Relaxed structures: Pm-3m LaB6(111) on P63/mmc MgMoN2(0001)

1 cell of LaB6(111) on 4 of MgMoN2(0001), with [01-1] along [1-210]; the film is strained by −0.9% and −0.9% in the plane and +0.7% along its normal. The learned potential PET-MAD placed the film on the substrate, for up to three pairs of terminations. DFT then relaxed up to 6 Å on each side of the interface, with the rest of the substrate held and the rest of the film rigid, and the same atoms of each slab alone.

The interface (30 B, 5 La, 20 Mg, 20 Mo and 40 N atoms), relaxed in r2SCAN+rVV10:
115
Lattice="2.9063 5.0339 0 -5.8126 0 0 0 0 51.2" pbc="T T F"
Mg -2.902 0.036 6.551
Mg 0.004 0.036 6.551
N -1.451 4.212 7.724
N 1.456 4.212 7.724
N -2.904 1.663 7.791
N 0.002 1.663 7.791
Mo -4.359 0.851 9.033
Mo -1.452 0.851 9.033
Mo -2.906 3.339 8.965
Mo 0 3.339 8.965
N -2.906 1.691 10.313
N 0.001 1.691 10.313
N -1.452 4.181 10.271
N 1.454 4.181 10.271
Mg -1.452 2.523 11.61
Mg 1.454 2.523 11.61
Mg -2.905 5.031 11.606
Mg 0.001 5.031 11.606
N -4.359 0.839 12.95
N -1.453 0.839 12.95
N -2.906 3.356 12.95
N 0 3.356 12.95
Mo -2.906 1.678 14.242
Mo 0 1.678 14.242
Mo -1.453 4.195 14.242
Mo 1.453 4.195 14.242
N -4.359 0.839 15.535
N -1.453 0.839 15.535
N -2.906 3.356 15.535
N 0 3.356 15.535
Mg -2.906 0 16.868
Mg 0 0 16.868
Mg -1.453 2.517 16.868
Mg 1.453 2.517 16.868
N -2.906 1.678 18.202
N 0 1.678 18.202
N -1.453 4.195 18.202
N 1.453 4.195 18.202
Mo -4.359 0.839 19.495
Mo -1.453 0.839 19.495
Mo -2.906 3.356 19.495
Mo 0 3.356 19.495
N -2.906 1.678 20.787
N 0 1.678 20.787
N -1.453 4.195 20.787
N 1.453 4.195 20.787
Mg -2.906 0 22.121
Mg 0 0 22.121
Mg -1.453 2.517 22.121
Mg 1.453 2.517 22.121
N -4.359 0.839 23.454
N -1.453 0.839 23.454
N -2.906 3.356 23.454
N 0 3.356 23.454
Mo -2.906 1.678 24.747
Mo 0 1.678 24.747
Mo -1.453 4.195 24.747
Mo 1.453 4.195 24.747
N -4.359 0.839 26.039
N -1.453 0.839 26.039
N -2.906 3.356 26.039
N 0 3.356 26.039
Mg -2.907 0.004 27.388
Mg 0.001 0.004 27.388
Mg -4.359 2.511 27.398
Mg -1.453 2.51 27.396
N -2.91 1.664 28.722
N 0.004 1.664 28.722
N -1.453 4.202 28.706
N 1.453 4.205 28.674
Mo -4.359 0.811 30.042
Mo -1.453 0.824 30.009
Mo -2.904 3.369 29.969
Mo -0.002 3.369 29.971
N 1.453 4.212 31.149
N -2.896 1.686 31.265
N -0.009 1.686 31.265
N -1.455 4.142 31.255
Mg 1.454 2.624 32.311
Mg -1.453 2.395 32.531
B -3.544 2.876 34.427
B 0.603 2.88 34.418
B 1.437 4.269 34.359
La -1.458 4.996 34.782
B -1.466 0.64 35.166
B -2.341 2.14 35.221
B -0.599 2.142 35.213
B -2.332 1.096 36.644
B -0.588 1.103 36.642
B -1.464 2.622 36.665
La 1.447 3.292 37.16
B -5.241 0.443 37.625
B -3.487 0.433 37.627
B -1.463 3.953 37.641
B -4.357 0.955 39.063
B -2.337 4.478 39.068
B -0.586 4.463 39.07
La -1.457 1.62 39.571
B -4.341 2.291 40.054
B -3.502 3.819 40.053
B 0.568 3.784 40.053
B -3.487 2.796 41.501
B 0.576 2.79 41.501
B 1.445 4.308 41.501
La -1.452 4.978 41.943
B -1.459 0.622 42.486
B -2.32 2.122 42.485
B -0.591 2.116 42.485
B -2.312 1.129 43.968
B -0.6 1.125 43.965
B -1.456 2.61 43.967
La 1.449 3.295 44.302
B -5.167 0.405 44.718
B -3.56 0.411 44.719
B -1.452 4.05 44.718

The strained slab of Pm-3m LaB6(111) alone (30 B and 5 La atoms), relaxed in r2SCAN+rVV10:
35
Lattice="2.9063 5.0339 0 -5.8126 0 0 0 0 24" pbc="T T F"
B -3.568 2.815 6.814
B 0.633 2.817 6.811
B 1.44 4.212 6.814
La -1.462 4.962 7.271
B -1.465 0.601 7.617
B -2.336 2.104 7.617
B -0.6 2.106 7.613
B -2.341 1.097 9.073
B -0.587 1.102 9.072
B -1.467 2.618 9.072
La 1.444 3.285 9.638
B -5.249 0.441 10.073
B -3.488 0.433 10.074
B -1.467 3.945 10.073
B -4.359 0.943 11.509
B -0.587 4.449 11.509
B -2.341 4.465 11.509
La -1.46 1.609 12.012
B -4.345 2.279 12.495
B -3.505 3.807 12.494
B 0.565 3.772 12.494
B -3.49 2.784 13.941
B 0.573 2.778 13.942
B 1.442 4.296 13.941
La -1.455 4.966 14.384
B -1.462 0.611 14.926
B -2.323 2.11 14.926
B -0.595 2.105 14.925
B -2.316 1.118 16.409
B -0.603 1.113 16.406
B -1.459 2.599 16.407
La 1.446 3.284 16.743
B -5.17 0.393 17.159
B -3.564 0.399 17.16
B -1.455 4.038 17.158
